Relaxed surfaces of Pb3TeSe2 (P-3m1)

Miller indices refer to the conventional cell with roughly a = 4.4 Å, c = 10.8 Å. A slab's termination, or an adsorbate's site, needn't be the most stable one. Unless it was free, the lattice is the bulk crystal's, which may come from another functional.

A (10-12) slab (15 Pb, 10 Se and 5 Te atoms), relaxed in r2SCAN+rVV10:
30
Lattice="4.4348 0 0 0 13.3103 0 0 0 27.1488" pbc="T T F"
Te 0 4.451 7.235
Pb 2.217 2.088 7.357
Se 0 13.235 7.381
Pb 2.217 6.8 7.542
Se 0 8.928 7.493
Pb 2.217 11.075 7.485
Pb 0 13.198 10.305
Te 2.217 2.231 10.416
Pb 0 4.568 10.387
Se 2.217 6.731 10.441
Pb 0 8.892 10.421
Se 2.217 11.052 10.379
Se 0 4.508 13.537
Pb 2.217 10.961 13.504
Te 0 0.006 13.574
Pb 2.217 2.361 13.645
Pb 2.217 6.661 13.574
Se 0 8.815 13.612
Pb 0 4.43 16.728
Se 2.217 6.592 16.708
Te 2.217 11.092 16.733
Pb 0 0.124 16.844
Se 2.217 2.271 16.77
Pb 0 8.754 16.762
Pb 2.217 6.523 19.606
Pb 2.217 2.247 19.663
Se 0 4.394 19.656
Se 0 0.087 19.768
Pb 2.217 11.234 19.792
Te 0 8.871 19.913

A (10-13) slab (30 Pb, 20 Se and 10 Te atoms), relaxed in r2SCAN+rVV10:
60
Lattice="8.8695 0 0 2.2174 15.8403 0 0 0 27.5979" pbc="T T F"
Pb 8.872 0.29 7.464
Se 2.107 2.087 7.701
Se 6.754 2.092 7.703
Pb 8.87 4.112 8.111
Pb 4.467 4.271 8.172
Te 2.252 6.558 8.461
Te 6.621 6.56 8.453
Pb 4.426 8.753 9.193
Pb 8.91 8.799 9.195
Se 2.199 10.904 9.582
Se 6.67 10.901 9.599
Pb 4.5 12.928 10.007
Pb 8.834 12.916 10.021
Se 2.223 15.186 10.225
Se 6.642 15.116 10.297
Pb 2.277 1.383 10.544
Pb 6.595 1.378 10.542
Te 8.868 3.726 11.132
Te 4.437 3.743 11.155
Pb 2.18 6.019 11.496
Pb 6.692 6.034 11.494
Se 4.442 8.184 11.978
Se 8.866 8.174 11.958
Pb 2.236 10.306 12.415
Pb 6.635 10.285 12.429
Se 4.422 12.424 12.809
Se 8.886 12.428 12.826
Pb 2.212 14.578 13.233
Pb 6.656 14.566 13.17
Te 2.217 0.936 13.799
Te 6.652 0.936 13.799
Pb 4.44 3.135 14.365
Pb 8.866 3.147 14.428
Se 2.23 5.289 14.789
Se 6.636 5.285 14.771
Pb 4.416 7.407 15.183
Pb 8.887 7.428 15.169
Se 2.21 9.529 15.62
Se 6.655 9.539 15.64
Pb 4.472 11.694 16.102
Pb 8.829 11.679 16.104
Te 2.215 13.97 16.443
Te 6.654 13.987 16.466
Pb 2.157 0.489 17.054
Pb 6.709 0.495 17.056
Se 8.879 2.597 17.301
Se 4.429 2.527 17.373
Pb 2.152 4.785 17.591
Pb 6.688 4.797 17.577
Se 4.453 6.809 18.016
Se 8.851 6.812 17.999
Pb 6.612 8.914 18.403
Pb 2.227 8.96 18.405
Te 4.4 11.155 19.137
Te 8.901 11.153 19.145
Pb 2.185 13.442 19.426
Pb 6.651 13.601 19.487
Se 4.545 15.626 19.897
Se 8.768 15.621 19.895
Pb 4.433 1.582 20.134

A (21-32) slab (24 Pb, 16 Se and 8 Te atoms), relaxed in r2SCAN+rVV10:
48
Lattice="11.7333 0 0 -3.3524 11.2513 0 0 0 24.3188" pbc="T T F"
Te 0.066 5.322 7.137
Se 5.034 1.412 7.437
Pb 2.513 3.138 7.443
Se 6.708 9.107 7.44
Pb 9.14 7.261 7.483
Pb 4.16 10.863 7.593
Te 7.543 4.904 8.516
Pb 10.231 3.095 8.572
Se 0.929 1.14 8.665
Pb 5.125 7.061 8.704
Pb 0.139 10.626 8.748
Se 2.605 8.799 8.766
Pb 0.789 6.447 9.857
Pb 5.845 2.449 9.961
Te 3.339 4.474 10.036
Se -1.758 8.23 10.014
Pb 7.499 10.123 9.966
Se 8.373 0.699 10.075
Pb 8.324 6.092 11.341
Se 5.839 7.923 11.335
Se 4.175 0.293 11.381
Pb 1.681 2.088 11.359
Te -0.846 4.113 11.352
Pb 3.361 9.773 11.442
Se 1.691 7.587 12.938
Pb -0.846 9.359 12.877
Pb 9.276 1.788 12.978
Te 6.713 3.767 12.967
Pb 4.186 5.792 12.96
Se -3.325 11.208 12.984
Se 9.227 7.181 14.244
Te 2.528 3.407 14.283
Se 4.273 10.901 14.305
Pb 0.022 5.432 14.358
Pb 6.748 9.008 14.353
Pb 5.078 1.434 14.462
Pb 0.741 0.82 15.614
Pb 2.375 8.505 15.57
Se -0.09 10.332 15.553
Pb 7.369 4.785 15.747
Se 4.938 6.74 15.654
Te 10.056 2.977 15.803
Pb -1.646 8.269 16.726
Pb 8.46 0.619 16.836
Pb 3.354 4.742 16.876
Se 0.833 6.468 16.882
Se 7.539 10.025 16.878
Te 5.801 2.558 17.182

A (10-11) slab (24 Pb, 16 Se and 8 Te atoms), relaxed in r2SCAN+rVV10:
48
Lattice="8.8695 0 0 2.2174 11.5288 0 0 0 28.905" pbc="T T F"
Pb 2.224 11.308 7.647
Se 4.329 9.514 8.024
Se 8.974 9.527 8.024
Pb 6.67 7.469 8.636
Pb 2.211 7.571 8.639
Te 4.467 5.145 8.893
Te 8.837 5.117 8.893
Pb 2.261 3.008 9.671
Pb 6.621 3.037 9.656
Se 4.425 0.807 10.317
Se 8.882 0.801 10.311
Pb 4.504 10.325 10.83
Pb 8.804 10.333 10.834
Se 6.659 8.14 11.394
Se 2.211 8.145 11.486
Pb 8.895 6.063 11.949
Pb 4.409 6.068 11.975
Te 2.214 3.776 12.577
Te 6.654 3.77 12.607
Pb 4.434 1.471 13.123
Pb 8.87 1.454 13.289
Se 8.893 11.039 13.949
Se 4.411 11.035 13.951
Pb 2.214 8.984 14.402
Pb 6.656 8.956 14.503
Se 4.458 6.905 14.954
Se 8.846 6.901 14.956
Pb 6.652 4.957 15.616
Pb 2.218 4.941 15.782
Te 4.438 2.635 16.328
Te 8.867 2.641 16.298
Pb 2.244 0.343 16.93
Pb 6.627 0.348 16.956
Se 6.659 9.795 17.419
Se 2.21 9.799 17.511
Pb 4.366 7.615 18.075
Pb 8.935 7.606 18.071
Se 2.227 5.604 18.588
Se 6.64 5.61 18.594
Pb 4.391 3.403 19.234
Pb 8.901 3.374 19.249
Te 2.185 1.266 20.012
Te 6.684 1.294 20.012
Pb 6.659 10.369 20.265
Pb 2.199 10.471 20.269
Se 4.541 8.426 20.881
Se 8.765 8.413 20.881
Pb 6.645 6.632 21.258

A (0001) slab (6 Pb, 4 Se and 2 Te atoms), relaxed in r2SCAN+rVV10:
12
Lattice="4.4348 0 0 0 7.6812 0 0 0 25.2903" pbc="T T F"
Pb 0 7.581 7.562
Se 2.217 1.16 8.865
Se 0 5.196 8.989
Pb 2.217 6.304 10.582
Pb 0 2.641 10.776
Te 2.217 3.79 12.611
Te 0 0.051 12.679
Pb 2.217 1.199 14.514
Pb 0 5.218 14.708
Se 2.217 6.325 16.301
Se 0 2.681 16.425
Pb 2.217 3.941 17.729

A (10-13) slab (30 Pb, 20 Se and 10 Te atoms), relaxed in r2SCAN+rVV10 with the first 22 atoms held:
60
Lattice="8.8695 0 0 2.2174 15.8403 0 0 0 27.5979" pbc="T T F"
Se 2.217 9.585 11.55
Se 6.652 9.585 11.55
Pb 4.435 11.7 11.927
Pb 8.87 11.7 11.927
Te 2.217 13.983 12.481
Te 6.652 13.983 12.481
Pb 2.217 0.426 13.036
Pb 6.652 0.426 13.036
Se 4.435 2.541 13.412
Se 8.87 2.541 13.412
Pb 2.217 4.666 13.799
Pb 6.652 4.666 13.799
Se 4.435 6.791 14.186
Se 8.87 6.791 14.186
Pb 2.217 8.906 14.562
Pb 6.652 8.906 14.562
Te 4.435 11.189 15.117
Te 8.87 11.189 15.117
Pb 2.217 13.472 15.671
Pb 6.652 13.472 15.671
Se 4.435 15.588 16.048
Se 8.87 15.588 16.048
Te 8.875 3.73 7.262
Pb 1.996 5.881 7.931
Pb 6.865 5.873 7.941
Se 8.863 7.921 8.211
Se 4.44 8.182 8.271
Pb 2.363 10.139 8.733
Pb 6.489 10.136 8.728
Se 4.424 12.296 9.045
Se 8.886 12.379 9.087
Pb 2.138 14.359 9.46
Pb 6.722 14.366 9.46
Te 2.247 0.903 9.903
Te 6.628 0.899 9.875
Pb 8.893 3.055 10.272
Pb 4.407 2.985 10.554
Se 2.198 5.337 10.769
Se 6.677 5.345 10.774
Pb 4.439 7.381 11.126
Pb 8.864 7.421 11.121
Pb 4.44 1.912 16.476
Pb 8.865 1.951 16.472
Se 2.236 3.995 16.829
Se 6.627 3.987 16.824
Pb 8.897 6.347 17.044
Pb 4.411 6.278 17.326
Te 2.188 8.429 17.695
Te 6.676 8.434 17.723
Pb 4.514 10.813 18.138
Pb 8.799 10.806 18.137
Se 6.636 12.793 18.511
Se 2.228 12.876 18.553
Pb 4.289 15.033 18.865
Pb 9.033 15.037 18.87
Se 8.864 1.151 19.327
Se 4.442 1.411 19.387
Pb 2.439 3.451 19.667
Pb 6.439 3.46 19.657
Te 4.429 5.603 20.336

A (10-11) slab (24 Pb, 16 Se and 8 Te atoms), relaxed in r2SCAN+rVV10:
48
Lattice="8.8695 0 0 2.2174 11.5288 0 0 0 28.905" pbc="T T F"
Te 8.893 5.151 7.159
Pb 1.965 2.935 7.891
Pb 6.935 2.953 7.889
Se 8.876 0.939 8.417
Se 4.442 0.739 8.555
Pb 4.582 10.324 9.202
Pb 8.722 10.315 9.205
Se 6.648 8.251 9.713
Se 2.215 8.204 9.785
Pb 8.899 6.184 10.05
Pb 4.394 6.295 10.317
Te 6.654 3.84 10.805
Te 2.224 3.855 10.805
Pb 4.443 1.599 11.303
Pb 8.866 1.59 11.41
Se 4.427 11.008 12.001
Se 8.882 11.015 11.993
Pb 2.196 8.913 12.552
Pb 6.668 8.909 12.658
Se 4.449 6.826 13.098
Se 8.865 6.855 13.259
Pb 2.143 4.832 13.904
Pb 6.728 4.826 13.863
Te 8.876 2.548 14.44
Te 4.429 2.584 14.464
Pb 2.291 0.299 15.001
Pb 6.577 0.305 15.042
Se 6.657 9.806 15.645
Se 2.203 9.835 15.807
Pb 8.854 7.752 16.246
Pb 4.456 7.748 16.353
Se 6.639 5.645 16.912
Se 2.225 5.652 16.904
Pb 4.439 3.542 17.495
Pb 8.861 3.532 17.602
Te 2.211 1.277 18.1
Te 6.65 1.291 18.1
Pb 2.259 10.366 18.588
Pb 6.623 10.477 18.855
Se 4.437 8.456 19.12
Se 8.874 8.409 19.191
Pb 2.07 6.337 19.703
Pb 6.8 6.346 19.7
Se 8.862 4.392 20.35
Se 4.428 4.192 20.488
Pb 2.47 2.197 21.014
Pb 6.369 2.179 21.016
Te 6.629 11.51 21.746

A (10-12) slab (21 Pb, 14 Se and 7 Te atoms), relaxed in r2SCAN+rVV10 with the first 10 atoms held:
42
Lattice="4.4348 0 0 0 13.3103 0 0 0 33.4219" pbc="T T F"
Se 0 4.502 13.616
Pb 2.217 2.354 13.666
Pb 0 8.752 16.62
Pb 0 4.445 16.711
Se 2.217 6.605 16.669
Te 2.217 11.1 16.711
Pb 0 0.137 16.802
Se 2.217 2.285 16.752
Se 0 4.388 19.806
Pb 2.217 6.536 19.756
Te 0 4.459 7.25
Pb 2.217 2.091 7.368
Se 0 13.25 7.381
Pb 2.217 6.81 7.527
Se 0 8.942 7.469
Pb 2.217 11.078 7.479
Pb 0 13.195 10.29
Te 2.217 2.232 10.421
Pb 0 4.577 10.369
Se 2.217 6.733 10.412
Pb 0 8.891 10.386
Se 2.217 11.054 10.362
Pb 2.217 10.969 13.533
Te 0 0.007 13.592
Pb 2.217 6.645 13.626
Se 0 8.813 13.583
Se 0 0.077 19.838
Pb 2.217 2.245 19.796
Te 0 8.883 19.83
Pb 2.217 11.231 19.889
Pb 0 -0.001 23.035
Se 2.217 2.156 23.01
Te 2.217 6.657 23.001
Pb 0 4.312 23.053
Pb 0 9.004 23.132
Se 2.217 11.146 23.06
Pb 2.217 2.08 25.895
Pb 2.217 11.122 25.943
Se 0 8.95 26.041
Se 0 13.258 25.953
Pb 2.217 6.799 26.053
Te 0 4.431 26.172
